Relaxed point defects in Sc2S3 (Fddd)

Each is one defect in a periodic cell, named by the atoms that it adds and removes. Nearby atoms may have rearranged, and its site needn't be the most stable one. Unless it was free, the lattice is the bulk crystal's, which may come from another functional.

Ca in place of one Sc atom (CaS72Sc47, charge -1), relaxed in r2SCAN:
120
Lattice="-7.4139 -5.2089 11.0604 7.4139 -5.2089 11.0604 3.707 10.4178 11.0604" pbc="T T T"
Sc -0.916 -1.296 2.835
S 0.99 -1.267 4.563
Sc 0.928 1.297 4.67
S 2.838 1.201 6.423
S -0.984 1.401 6.422
Sc 2.795 -1.324 6.458
Sc 4.653 -3.909 8.35
S 1.047 -1.426 8.3
S -2.848 -1.292 8.303
S 4.602 -1.327 8.295
S 0.806 4.034 8.306
Sc -2.766 -3.896 8.354
Ca 0.925 1.304 8.392
S -0.854 -3.964 10.084
S 6.563 -3.95 10.088
S -4.683 -3.853 10.086
S 2.755 -3.9 10.102
Sc 2.82 -1.332 10.146
S 2.966 1.203 10.148
S 2.706 6.569 10.092
S -1.113 1.406 10.151
Sc -6.479 -3.906 11.99
Sc 0.937 -3.91 11.975
S 1 -1.354 12.035
Sc -2.832 1.33 11.991
Sc 4.684 1.277 11.988
S 0.849 3.963 12.038
Sc 0.912 6.521 11.98
S 4.604 -1.286 12.067
S -2.856 -1.239 12.052
S 4.709 3.847 12.052
S -4.705 -3.909 13.834
S -0.854 -3.902 13.822
S 2.714 -3.909 13.833
S 6.572 -3.91 13.834
Sc -0.926 -1.289 13.763
Sc 6.495 -1.31 13.797
S -1.02 1.313 13.835
S 2.86 1.302 13.82
Sc 2.777 3.901 13.761
S 2.706 6.51 13.826
Sc -0.926 -6.51 13.885
Sc -4.639 -1.31 13.898
Sc 2.792 -1.299 13.882
S 6.443 1.3 13.865
Sc -0.939 3.91 13.883
Sc 6.489 3.903 13.896
S -2.825 -6.573 15.609
S 4.575 -6.559 15.619
S 0.987 -6.464 15.617
S 8.288 -1.351 15.634
S -2.714 -1.254 15.614
S 0.864 -1.342 15.607
S 4.682 -1.237 15.614
S 4.559 3.87 15.61
S 0.982 3.951 15.608
Sc 0.925 -3.902 15.679
Sc -2.797 1.303 15.691
Sc 4.625 1.31 15.684
Sc 0.934 6.509 15.684
Sc 2.786 -6.504 17.513
Sc -0.927 -1.305 17.51
Sc 6.476 -1.282 17.52
Sc 2.767 3.905 17.507
S 2.711 -3.95 17.566
S -0.856 -3.859 17.565
S -0.999 1.255 17.581
S 6.398 1.294 17.571
S -4.585 1.356 17.585
S 2.816 1.35 17.569
S 2.727 6.456 17.573
S 6.578 6.521 17.565
S -0.857 6.561 17.577
Sc -2.773 -3.935 19.302
Sc 4.628 -3.876 19.304
Sc 0.913 1.304 19.309
Sc 8.301 1.334 19.315
Sc 4.672 6.481 19.307
S 0.997 -6.514 19.356
Sc 0.927 -3.907 19.404
S -2.711 -1.311 19.363
S 0.858 -1.297 19.356
S 4.665 -1.275 19.357
Sc -2.797 1.289 19.42
Sc 4.614 1.306 19.41
S -2.843 3.903 19.368
S 0.989 3.91 19.362
S 4.552 3.888 19.357
S 8.419 3.928 19.367
S -0.95 -3.863 21.144
S 2.804 -3.949 21.146
S 2.703 1.347 21.148
Sc 2.778 -6.5 21.209
Sc -0.923 -1.314 21.209
Sc 6.446 -1.268 21.21
S -0.876 1.249 21.151
S 6.508 1.3 21.167
Sc 2.776 3.903 21.211
Sc 10.201 3.911 21.218
Sc 0.92 1.298 23.045
S 0.988 -6.559 23.114
S 0.865 -1.258 23.114
S 4.662 -1.315 23.131
S 0.985 3.857 23.107
S 4.573 3.948 23.107
S 8.407 3.869 23.115
S -2.834 3.951 23.112
Sc -0.924 3.91 24.848
Sc 6.489 3.91 24.841
S 2.817 -3.903 24.923
Sc 2.77 -1.298 24.855
S -0.855 1.301 24.898
S 2.714 1.302 24.887
S 6.554 1.307 24.902
S 0.985 -1.257 26.693
S 4.574 -1.345 26.687
Sc 0.939 1.298 26.743
Sc 2.788 -1.3 28.579
S 2.744 1.256 28.631
Sc 4.646 1.301 30.372

Cd in place of one Sc atom (CdS36Sc23, charge +1), relaxed in r2SCAN:
60
Lattice="0 -10.4178 0 0 -5.2089 11.0604 -11.1209 -5.2089 0" pbc="T T T"
Sc -10.191 -14.309 0.879
S -10.09 -11.74 0.895
S -10.298 -6.473 0.88
S -2.844 -6.447 0.948
Sc -2.902 -3.877 0.933
S -6.488 -11.735 1.006
S -2.791 -11.723 1.005
Sc -6.276 -9.155 1.032
S -6.384 -6.591 0.974
Sc -8.357 -6.536 2.638
Sc -0.914 -6.486 2.647
S -8.22 -9.144 2.726
S -0.885 -9.118 2.679
S -1.008 -3.898 2.701
S -8.46 -14.35 2.787
Sc -8.344 -11.758 2.807
Sc -4.635 -11.76 2.778
Sc -0.939 -11.738 2.788
Sc -4.604 -6.509 2.796
S -4.621 -3.917 2.806
S -4.596 -9.134 2.88
S -10.128 -16.938 4.491
S -10.256 -11.825 4.523
S -6.541 -6.567 4.497
S -2.707 -6.439 4.484
Sc -10.362 -14.38 4.609
S -2.821 -11.778 4.556
S -6.468 -11.72 4.575
Sc -6.48 -9.172 4.589
Sc -2.754 -3.905 4.577
Sc -8.216 -17.084 6.299
Sc -4.639 -11.735 6.436
S -1.061 -9.031 6.355
Sc -0.983 -6.571 6.379
S -0.949 -3.94 6.447
S -4.574 -14.294 6.454
S -4.755 -9.189 6.481
S -8.313 -9.13 6.477
S -8.788 -14.718 6.947
S -9.87 -16.181 8.049
Sc -2.804 -9.09 8.125
S -6.491 -17.015 8.238
S -10.344 -11.677 8.245
S -2.837 -11.703 8.249
Sc -10.22 -9.286 8.175
S -2.788 -6.47 8.217
Sc -6.325 -14.416 8.261
Sc -2.738 -14.278 8.267
S -6.44 -11.815 8.266
Sc -6.493 -9.192 8.332
Cd -10.062 -13.789 9.567
S -0.855 -14.278 10.011
S -4.63 -9.183 10.046
S -8.463 -9.01 9.997
S -4.572 -14.295 10.068
Sc -4.614 -11.722 10.111
S -1.245 -9.007 10.114
Sc -1.14 -6.418 10.121
Sc -8.178 -16.914 10.155
S -7.882 -14.421 10.225

Cd in place of one Sc atom (CdS72Sc47, charge -1), relaxed in r2SCAN:
120
Lattice="-7.4139 -5.2089 11.0604 7.4139 -5.2089 11.0604 3.707 10.4178 11.0604" pbc="T T T"
Sc -0.919 -1.281 2.811
S 0.99 -1.257 4.546
Sc 0.927 1.301 4.618
Sc 2.783 -1.29 6.44
S 2.719 1.264 6.53
S -0.863 1.351 6.532
Sc -2.783 -3.894 8.323
Sc 4.638 -3.919 8.322
S -2.85 -1.291 8.287
S 0.999 -1.302 8.296
S 4.564 -1.303 8.29
S 0.857 3.905 8.295
Sc 0.929 1.299 8.357
S -4.654 -3.866 10.009
S 6.507 -3.945 10.01
S -0.865 -3.952 10.067
S 2.719 -3.86 10.066
Sc 2.786 -1.308 10.144
S 2.844 1.252 10.091
S -0.987 1.351 10.087
S 2.715 6.568 10.071
Sc 0.927 -3.904 11.956
S -2.84 -1.259 12.038
S 0.989 -1.349 12.039
S 4.58 -1.262 12.036
Sc -2.786 1.301 11.972
Sc 4.644 1.299 11.98
S 4.697 3.86 12.032
S 0.866 3.954 12.034
Sc 0.93 6.518 11.97
S 4.565 9.07 12.045
Cd -6.486 -3.906 12.068
Sc -4.646 -6.464 13.754
S -0.853 -3.902 13.816
S 2.706 -3.909 13.817
Sc -0.93 -1.296 13.769
Sc 6.506 -1.348 13.759
S -0.992 1.306 13.82
S 2.851 1.301 13.819
S 6.422 1.298 13.823
Sc 2.782 3.912 13.764
S 2.707 6.505 13.817
Sc -0.93 -6.509 13.875
Sc -4.641 -1.323 13.876
Sc 2.789 -1.304 13.876
Sc -0.925 3.908 13.875
Sc 6.492 3.906 13.872
S -4.601 -3.893 13.974
S 6.457 -3.92 13.972
S -2.837 -6.563 15.608
S 4.564 -6.564 15.609
S 0.985 -6.463 15.604
S 0.87 -1.347 15.605
S 8.28 -1.348 15.613
S -2.709 -1.243 15.615
S 4.692 -1.247 15.612
S 0.986 3.947 15.603
S 4.576 3.864 15.602
Sc 0.926 -3.906 15.672
Sc -2.777 1.308 15.67
Sc 4.641 1.303 15.662
Sc 0.924 6.511 15.665
Sc 2.781 -6.514 17.503
Sc -0.924 -1.297 17.501
Sc 6.485 -1.305 17.505
Sc 2.784 3.903 17.495
S 2.736 6.458 17.541
S -0.87 6.56 17.544
S 6.53 6.568 17.544
S 2.72 -3.952 17.568
S -0.868 -3.856 17.568
S -0.982 1.262 17.568
S 2.844 1.345 17.562
S 6.424 1.255 17.565
S -4.57 1.35 17.566
Sc -2.787 -3.911 19.301
Sc 4.633 -3.908 19.304
Sc 0.931 1.309 19.294
Sc 8.34 1.306 19.297
S 1.004 3.908 19.344
S 4.566 3.908 19.347
S 8.412 3.896 19.343
Sc 4.633 6.514 19.29
S 0.991 -6.509 19.353
Sc 0.93 -3.912 19.409
S -2.708 -1.303 19.352
S 0.861 -1.298 19.351
S 4.699 -1.296 19.356
Sc -2.782 1.308 19.408
Sc 4.632 1.304 19.406
S -2.846 3.907 19.352
S 2.842 -3.961 21.138
S -0.986 -3.859 21.137
S -0.864 1.258 21.135
S 6.545 1.26 21.137
S 2.719 1.353 21.139
Sc 2.765 -6.543 21.214
Sc -0.922 -1.301 21.2
Sc 6.487 -1.299 21.201
Sc 2.782 3.912 21.198
Sc 10.21 3.941 21.214
Sc 0.918 1.31 23.038
S 0.998 -6.464 23.108
S 0.872 -1.253 23.092
S 4.695 -1.346 23.096
S 0.988 3.869 23.092
S 8.4 3.867 23.095
S 4.574 3.956 23.096
Sc 2.783 -1.302 24.828
Sc 6.491 3.904 24.828
S 2.857 -3.901 24.888
S -0.86 1.305 24.877
S 2.712 1.304 24.873
S 6.552 1.301 24.873
S 0.989 -1.261 26.663
S 4.579 -1.342 26.666
Sc 0.921 1.303 26.723
Sc 2.781 -1.297 28.561
S 2.722 1.252 28.601
Sc 4.632 1.304 30.366

Pd in place of one Sc atom (PdS36Sc23, charge -1), loosely relaxed in r2SCAN:
60
Lattice="0 -10.4178 0 0 -5.2089 11.0604 -11.1209 -5.2089 0" pbc="T T T"
Sc -6.492 -9.116 0.904
Sc -2.738 -3.903 0.929
S -10.161 -11.935 0.971
S -2.728 -11.756 0.977
S -6.55 -11.679 0.976
S -6.426 -6.549 0.966
S -2.851 -6.471 0.963
S -10.271 -6.301 0.993
Pd -10.369 -14.314 1.11
S -8.518 -14.311 2.672
Sc -4.645 -11.73 2.711
S -8.291 -9.111 2.728
S -4.714 -9.117 2.747
Sc -0.944 -6.646 2.69
Sc -8.359 -6.47 2.669
Sc -8.371 -11.728 2.791
Sc -0.942 -11.636 2.818
Sc -4.626 -6.505 2.813
S -4.556 -3.91 2.76
S -0.978 -3.911 2.761
S -1.145 -9.141 3.066
S -10.132 -16.884 4.531
S -10.275 -11.785 4.53
S -6.442 -11.679 4.537
S -6.559 -6.543 4.514
Sc -10.267 -14.335 4.578
S -2.865 -11.797 4.553
Sc -6.492 -9.112 4.589
S -2.741 -6.445 4.572
Sc -2.741 -3.913 4.604
Sc -8.334 -16.909 6.421
Sc -4.62 -11.719 6.438
S -4.639 -9.161 6.45
S -8.405 -14.358 6.486
S -4.533 -14.273 6.536
S -8.268 -9.048 6.45
Sc -0.919 -6.487 6.462
S -0.958 -3.94 6.537
S -0.851 -9.049 6.559
S -6.523 -16.897 8.247
Sc -6.478 -14.31 8.22
S -10.104 -16.938 8.285
S -10.242 -11.723 8.302
S -6.408 -11.716 8.267
S -2.833 -11.704 8.301
Sc -10.111 -9.128 8.29
Sc -6.442 -9.078 8.278
Sc -2.759 -9.096 8.255
S -2.694 -6.487 8.312
Sc -10.169 -14.329 8.355
Sc -2.731 -14.296 8.39
S -8.241 -9.086 9.948
Sc -8.304 -17.015 10.112
S -8.274 -14.414 10.084
S -4.695 -14.264 10.075
S -0.792 -14.342 10.141
Sc -4.643 -11.701 10.128
S -4.545 -9.149 10.072
S -0.957 -9.039 10.099
Sc -0.899 -6.448 10.164

Pd in place of one Sc atom (PdS36Sc23, charge +1), relaxed in r2SCAN:
60
Lattice="0 -10.4178 0 0 -5.2089 11.0604 -11.1209 -5.2089 0" pbc="T T T"
Pd -10.191 -14.32 0.932
Sc -6.476 -9.116 0.91
Sc -2.787 -3.899 0.911
S -10.15 -11.901 0.962
S -2.71 -11.763 0.987
S -6.556 -11.67 0.982
S -6.426 -6.555 0.979
S -2.837 -6.461 0.975
S -10.233 -6.321 0.96
S -8.524 -14.308 2.623
S -0.743 -9.123 2.62
Sc -4.636 -11.71 2.705
S -8.3 -9.108 2.746
Sc -8.326 -6.529 2.708
Sc -0.937 -6.484 2.707
S -0.961 -3.903 2.747
Sc -0.924 -11.758 2.823
Sc -8.332 -11.671 2.824
S -4.699 -9.109 2.777
Sc -4.63 -6.503 2.81
S -4.567 -3.897 2.772
S -10.126 -16.878 4.542
S -10.259 -11.77 4.54
S -2.828 -11.754 4.541
S -6.441 -11.685 4.545
S -6.559 -6.549 4.54
S -2.705 -6.473 4.541
Sc -6.489 -9.116 4.62
Sc -2.779 -3.908 4.617
Sc -10.194 -14.323 4.65
Sc -8.346 -16.935 6.455
S -8.393 -14.365 6.483
S -4.552 -14.27 6.522
Sc -4.633 -11.716 6.454
S -4.711 -9.156 6.521
S -8.277 -9.069 6.528
S -0.873 -9.062 6.486
Sc -0.917 -6.494 6.454
S -0.986 -3.94 6.521
Sc -6.487 -14.334 8.247
Sc -2.782 -9.1 8.249
S -10.129 -16.924 8.293
S -6.556 -16.942 8.3
Sc -10.192 -14.322 8.345
S -10.257 -11.719 8.297
S -6.423 -11.726 8.296
S -2.844 -11.706 8.297
Sc -10.198 -9.113 8.271
S -2.71 -6.49 8.298
Sc -2.769 -14.303 8.365
Sc -6.488 -9.133 8.364
Sc -8.343 -16.946 10.135
S -8.288 -14.379 10.085
S -4.694 -14.281 10.082
Sc -4.633 -11.719 10.141
S -4.573 -9.156 10.087
S -8.456 -9.082 10.146
S -0.978 -9.054 10.082
Sc -0.925 -6.486 10.137
S -0.817 -14.35 10.15

Pd in place of one Sc atom (PdS36Sc23, charge -3), loosely relaxed in r2SCAN:
60
Lattice="0 -10.4178 0 0 -5.2089 11.0604 -11.1209 -5.2089 0" pbc="T T T"
Sc -6.54 -9.149 0.849
Sc -10.212 -14.311 0.91
Sc -2.785 -3.882 0.898
S -10.177 -11.751 0.992
S -6.583 -11.69 0.969
S -2.735 -11.739 0.998
S -6.433 -6.566 0.978
S -10.27 -6.456 0.998
S -2.861 -6.465 0.987
S -8.428 -14.329 2.729
Sc -4.661 -11.718 2.681
S -4.712 -9.125 2.75
Sc -8.352 -6.506 2.71
Sc -0.946 -6.516 2.737
Sc -8.351 -11.739 2.798
Sc -0.952 -11.689 2.831
S -8.287 -9.126 2.769
S -0.846 -9.107 2.801
Sc -4.646 -6.531 2.823
S -4.595 -3.911 2.778
S -1.016 -3.896 2.79
S -10.149 -16.901 4.536
S -6.431 -11.677 4.536
S -6.549 -6.598 4.522
S -10.258 -11.769 4.558
S -2.87 -11.772 4.553
Sc -6.489 -9.121 4.615
S -2.731 -6.481 4.556
Sc -2.807 -3.925 4.631
Sc -10.156 -14.335 4.764
S -8.043 -14.382 6.143
Sc -8.391 -16.895 6.476
S -4.563 -14.261 6.527
Sc -4.648 -11.715 6.459
S -4.69 -9.166 6.519
S -8.252 -9.072 6.496
Sc -0.879 -6.541 6.513
S -1.026 -3.97 6.501
S -0.83 -9.046 6.558
Pd -9.591 -14.775 7.861
S -10.231 -17.069 8.24
Sc -6.648 -14.319 8.221
Sc -10.195 -9.14 8.249
S -6.576 -16.931 8.311
S -6.435 -11.701 8.295
S -2.861 -11.733 8.302
S -10.266 -11.644 8.304
Sc -2.684 -9.121 8.266
S -2.73 -6.519 8.305
Sc -2.794 -14.346 8.357
Sc -6.495 -9.092 8.356
Sc -8.516 -16.822 10.008
S -0.901 -14.399 10.115
S -8.304 -14.322 10.113
S -4.727 -14.277 10.059
Sc -4.651 -11.73 10.138
S -4.59 -9.18 10.081
S -8.404 -9.023 10.101
Sc -0.876 -6.572 10.098
S -1.068 -9.062 10.164

Pd in place of one Sc atom (PdS36Sc23, charge -2, atomic moments summing to 0.8 μB), loosely relaxed in r2SCAN:
60
Lattice="0 -10.4178 0 0 -5.2089 11.0604 -11.1209 -5.2089 0" pbc="T T T"
Sc -6.523 -9.117 0.912
S -2.85 -6.466 0.944
Sc -2.736 -3.898 0.916
S -10.131 -11.901 1.002
S -6.543 -11.685 0.961
S -2.725 -11.748 0.965
S -6.417 -6.55 0.952
S -10.256 -6.331 1.001
Pd -10.206 -14.328 1.581
Sc -4.638 -11.714 2.702
S -8.281 -9.103 2.736
S -4.712 -9.108 2.732
Sc -0.913 -6.631 2.655
Sc -8.36 -6.38 2.659
S -4.552 -3.901 2.73
S -0.982 -3.912 2.74
Sc -8.362 -11.777 2.786
Sc -0.905 -11.635 2.785
Sc -4.629 -6.505 2.804
S -8.175 -14.3 2.982
S -1.108 -9.129 2.994
S -10.121 -16.882 4.533
Sc -10.198 -14.323 4.544
S -10.27 -11.765 4.53
S -2.859 -11.786 4.538
S -6.41 -11.648 4.541
S -6.53 -6.561 4.535
S -2.735 -6.452 4.542
Sc -6.512 -9.104 4.574
Sc -2.748 -3.908 4.575
Sc -8.331 -16.917 6.426
Sc -4.631 -11.712 6.423
Sc -0.928 -6.513 6.428
S -8.413 -14.364 6.522
S -4.583 -14.268 6.483
S -4.678 -9.157 6.472
S -8.282 -9.05 6.463
S -0.852 -9.066 6.528
S -0.977 -3.96 6.46
Sc -6.493 -14.331 8.226
Sc -2.777 -9.108 8.229
S -10.124 -16.925 8.279
S -6.55 -16.924 8.277
Sc -2.755 -14.328 8.322
S -10.26 -11.718 8.283
S -6.421 -11.732 8.267
S -2.844 -11.711 8.274
Sc -10.194 -9.114 8.275
Sc -6.491 -9.108 8.319
S -2.711 -6.516 8.276
Sc -10.188 -14.324 8.351
S -0.915 -14.34 9.985
S -8.34 -9.095 9.972
Sc -8.352 -17.023 10.142
S -8.291 -14.414 10.088
S -4.709 -14.268 10.059
Sc -4.637 -11.712 10.112
S -4.554 -9.156 10.068
S -0.976 -9.021 10.08
Sc -0.913 -6.412 10.144

Pd in place of one Sc atom (PdS72Sc47, atomic moments summing to 0.8 μB), relaxed in r2SCAN:
120
Lattice="-7.4139 -5.2089 11.0604 7.4139 -5.2089 11.0604 3.707 10.4178 11.0604" pbc="T T T"
Sc -0.941 -1.296 2.832
S 0.993 -1.257 4.545
Sc 0.899 1.296 4.637
Sc 2.785 -1.3 6.444
S -0.879 1.344 6.516
S 2.722 1.264 6.496
Sc -2.777 -3.916 8.344
S -2.839 -1.304 8.288
S 1.001 -1.301 8.293
S 4.563 -1.292 8.3
Sc 0.925 1.302 8.35
S 0.859 3.908 8.3
Sc 4.664 -3.892 8.376
S -0.851 -3.958 10.077
S -4.644 -3.881 10.06
S 2.728 -3.855 10.085
S 6.589 -3.932 10.129
S -0.989 1.346 10.082
S 2.837 1.26 10.08
S 2.731 6.581 10.095
Sc 2.777 -1.3 10.15
Sc 0.928 -3.906 11.972
S -2.843 -1.269 12.049
S 0.982 -1.348 12.045
S 4.568 -1.263 12.044
Sc -2.786 1.288 11.973
Sc 4.637 1.295 11.978
S 4.704 3.855 12.043
S 0.876 3.955 12.042
Sc 0.933 6.519 11.976
Pd -6.524 -3.909 12.052
S -4.78 -3.902 13.754
S -0.861 -3.909 13.825
S 2.707 -3.909 13.832
Sc -0.933 -1.306 13.775
Sc 6.472 -1.346 13.774
S -1.006 1.294 13.831
S 2.857 1.299 13.828
S 6.428 1.282 13.818
Sc 2.793 3.907 13.771
S 2.73 6.519 13.818
Sc -0.919 -6.51 13.875
S 6.505 -3.926 13.868
Sc -4.637 -1.305 13.88
Sc 2.774 -1.306 13.884
Sc -0.92 3.9 13.879
Sc 6.496 3.898 13.882
S 4.574 -6.557 15.617
S -2.838 -6.54 15.606
S 0.986 -6.467 15.612
S 0.86 -1.35 15.614
S 8.276 -1.36 15.606
S -2.731 -1.272 15.617
S 4.685 -1.26 15.622
S 4.587 3.856 15.61
S 0.999 3.951 15.605
Sc 0.923 -3.909 15.681
Sc -2.79 1.293 15.682
Sc 4.644 1.298 15.675
Sc 0.938 6.509 15.684
Sc 2.781 -6.52 17.51
Sc -0.926 -1.309 17.514
Sc 6.489 -1.303 17.511
Sc 2.793 3.901 17.505
S 2.715 -3.955 17.575
S -0.868 -3.866 17.577
S -0.99 1.248 17.57
S 2.846 1.341 17.57
S 6.436 1.251 17.572
S -4.577 1.355 17.577
S 2.743 6.457 17.562
S -0.861 6.553 17.556
S 6.57 6.563 17.585
Sc -2.78 -3.903 19.307
Sc 4.617 -3.918 19.316
Sc 0.929 1.297 19.302
Sc 8.347 1.313 19.315
S 1.009 3.891 19.347
Sc 4.646 6.505 19.303
S 1.002 -6.524 19.361
Sc 0.93 -3.924 19.419
S -2.709 -1.302 19.365
S 0.86 -1.311 19.361
S 4.706 -1.309 19.362
Sc -2.781 1.306 19.416
Sc 4.639 1.296 19.41
S -2.844 3.902 19.365
S 4.575 3.899 19.356
S 8.416 3.919 19.36
S -0.985 -3.866 21.147
S -0.865 1.255 21.147
S 2.725 1.344 21.141
S 6.552 1.256 21.146
Sc 2.795 -6.572 21.198
S 2.827 -3.983 21.16
Sc -0.919 -1.306 21.211
Sc 6.492 -1.304 21.213
Sc 2.786 3.903 21.202
Sc 10.2 3.954 21.214
Sc 0.932 1.302 23.037
S 0.968 -6.717 23.101
S 4.694 -1.36 23.105
S 0.874 -1.259 23.106
S 0.991 3.859 23.099
S 8.4 3.865 23.106
S 4.579 3.953 23.099
S -2.834 4.102 23.109
Sc 2.783 -1.301 24.839
Sc -0.919 3.915 24.825
Sc 6.488 3.902 24.835
S 2.833 -3.919 24.88
S -0.855 1.307 24.885
S 2.713 1.304 24.892
S 6.568 1.296 24.89
S 4.578 -1.359 26.672
S 0.99 -1.251 26.677
Sc 0.936 1.307 26.747
Sc 2.79 -1.288 28.575
S 2.732 1.263 28.648
Sc 4.671 1.291 30.404

Zn in place of one Sc atom (S36Sc23Zn, charge -1), loosely relaxed in r2SCAN:
60
Lattice="0 -10.4178 0 0 -5.2089 11.0604 -11.1209 -5.2089 0" pbc="T T T"
Sc -6.491 -9.119 0.899
Sc -2.768 -3.889 0.903
S -10.141 -11.955 0.965
S -6.547 -11.681 0.972
S -2.72 -11.747 0.973
S -6.426 -6.553 0.961
S -2.842 -6.457 0.956
S -10.244 -6.27 0.963
Zn -10.193 -14.32 1.41
Sc -4.634 -11.717 2.699
S -8.284 -9.109 2.73
S -4.702 -9.112 2.744
Sc -8.345 -6.474 2.683
Sc -0.923 -6.543 2.68
S -4.563 -3.905 2.743
S -0.978 -3.907 2.734
Sc -8.354 -11.733 2.798
Sc -0.913 -11.705 2.796
Sc -4.632 -6.508 2.801
S -8.326 -14.315 2.907
S -0.936 -9.12 2.906
S -10.129 -16.89 4.534
S -10.264 -11.763 4.536
S -2.841 -11.781 4.532
S -6.425 -11.661 4.532
S -6.545 -6.557 4.53
S -2.722 -6.466 4.529
Sc -10.191 -14.327 4.646
Sc -6.496 -9.109 4.596
Sc -2.769 -3.914 4.597
Sc -8.339 -16.923 6.437
Sc -4.632 -11.71 6.43
Sc -0.929 -6.494 6.44
S -8.406 -14.363 6.538
S -4.579 -14.264 6.478
S -4.686 -9.156 6.477
S -8.284 -9.052 6.469
S -0.856 -9.057 6.536
S -0.977 -3.948 6.465
Sc -6.483 -14.33 8.239
Sc -2.786 -9.102 8.236
S -10.126 -16.928 8.284
S -6.548 -16.924 8.273
Sc -2.751 -14.322 8.324
S -10.262 -11.719 8.286
S -6.417 -11.731 8.271
S -2.851 -11.705 8.276
Sc -10.195 -9.113 8.285
Sc -6.507 -9.111 8.328
S -2.72 -6.51 8.276
Sc -10.191 -14.322 8.377
S -0.916 -14.341 10.003
S -8.348 -9.093 10
Sc -8.344 -17.008 10.134
S -8.278 -14.407 10.092
S -4.694 -14.273 10.065
Sc -4.637 -11.717 10.118
S -4.566 -9.159 10.072
S -0.987 -9.025 10.086
Sc -0.923 -6.425 10.135

Zn in place of one Sc atom (S36Sc23Zn, charge +1), loosely relaxed in r2SCAN:
60
Lattice="0 -10.4178 0 0 -5.2089 11.0604 -11.1209 -5.2089 0" pbc="T T T"
Sc -6.507 -9.111 0.91
S -2.845 -6.501 0.928
Sc -2.821 -3.922 0.876
Zn -9.156 -14.042 1.01
S -10.082 -11.89 0.972
S -6.578 -11.677 0.986
S -6.49 -6.545 0.975
S -2.72 -11.815 1.057
S -10.594 -15.968 1.282
S -0.634 -9.505 2.531
Sc -0.916 -6.497 2.591
Sc -4.681 -11.749 2.703
S -4.71 -9.139 2.746
S -0.982 -4.003 2.724
S -4.585 -3.95 2.737
S -8.307 -9.055 2.757
Sc -4.628 -6.552 2.771
Sc -8.27 -6.448 2.816
Sc -8.352 -11.649 2.86
S -8.145 -14.277 3.031
Sc -1.024 -11.957 3.026
S -10.327 -11.853 4.494
S -2.686 -6.576 4.459
S -10.092 -16.94 4.6
S -2.89 -11.842 4.589
S -6.447 -11.642 4.564
Sc -6.493 -9.108 4.623
S -6.506 -6.553 4.575
Sc -2.879 -4.019 4.633
Sc -10.128 -14.39 4.68
Sc -0.943 -6.536 6.422
S -1.026 -3.988 6.415
Sc -8.328 -16.943 6.493
S -8.423 -14.363 6.54
S -4.645 -14.283 6.469
Sc -4.688 -11.72 6.464
S -4.674 -9.162 6.475
S -8.287 -9.065 6.51
S -0.866 -9.097 6.48
Sc -10.304 -9.098 8.237
Sc -2.787 -9.14 8.23
S -2.784 -6.529 8.236
S -10.146 -16.917 8.299
S -6.533 -16.915 8.303
Sc -6.516 -14.316 8.261
Sc -2.809 -14.325 8.296
S -10.323 -11.703 8.343
S -6.46 -11.719 8.29
S -2.883 -11.719 8.272
Sc -6.463 -9.096 8.304
Sc -10.226 -14.307 8.378
S -0.989 -14.291 9.952
S -8.369 -9.097 9.967
Sc -8.347 -16.926 10.105
S -8.315 -14.363 10.101
S -4.726 -14.275 10.069
Sc -4.668 -11.724 10.111
S -4.579 -9.163 10.066
S -0.999 -8.972 10.098
Sc -1.086 -6.367 10.081

Zn in place of one Sc atom (S36Sc23Zn, atomic moments summing to 0.7 μB), loosely relaxed in r2SCAN:
60
Lattice="0 -10.4178 0 0 -5.2089 11.0604 -11.1209 -5.2089 0" pbc="T T T"
Sc -10.19 -14.312 0.875
S -10.11 -11.703 0.885
Sc -6.469 -9.107 0.893
S -10.251 -6.443 0.949
Sc -2.86 -3.858 0.921
S -6.495 -11.686 0.997
S -2.724 -11.721 0.963
S -6.424 -6.546 0.958
S -2.853 -6.429 0.954
S -8.423 -14.289 2.718
Sc -4.599 -11.675 2.715
S -8.275 -9.103 2.731
S -0.846 -9.075 2.708
Sc -8.34 -6.485 2.686
Sc -0.956 -6.48 2.696
S -1.011 -3.881 2.723
Sc -8.323 -11.698 2.813
Sc -0.931 -11.683 2.789
S -4.695 -9.089 2.758
Sc -4.635 -6.478 2.803
S -4.595 -3.872 2.78
S -10.136 -16.861 4.524
S -10.254 -11.728 4.499
S -6.433 -11.657 4.535
S -6.553 -6.537 4.515
S -2.717 -6.443 4.522
S -2.825 -11.744 4.55
Sc -6.504 -9.089 4.59
Sc -2.765 -3.897 4.604
Sc -10.213 -14.291 4.652
Sc -8.348 -16.885 6.42
S -8.37 -14.376 6.433
Sc -4.633 -11.716 6.421
S -0.908 -9.003 6.426
S -4.578 -14.262 6.48
S -4.693 -9.159 6.451
S -8.279 -9.041 6.466
Sc -0.878 -6.483 6.461
S -1.001 -3.9 6.483
Sc -2.756 -9.098 8.132
S -6.474 -16.938 8.208
Sc -6.546 -14.314 8.178
Sc -10.192 -9.149 8.224
S -10.057 -16.96 8.322
Sc -2.785 -14.313 8.319
S -6.428 -11.717 8.262
S -2.847 -11.708 8.27
S -10.262 -11.647 8.259
Sc -6.474 -9.147 8.283
S -2.708 -6.491 8.279
Zn -10.391 -15.378 9.99
S -4.717 -14.257 10.039
S -4.582 -9.148 10.022
Sc -8.104 -17.039 10.092
S -8.254 -14.443 10.097
S -0.873 -14.318 10.071
Sc -4.639 -11.701 10.11
S -8.35 -9.124 10.062
S -1.122 -8.997 10.096
Sc -0.865 -6.455 10.064
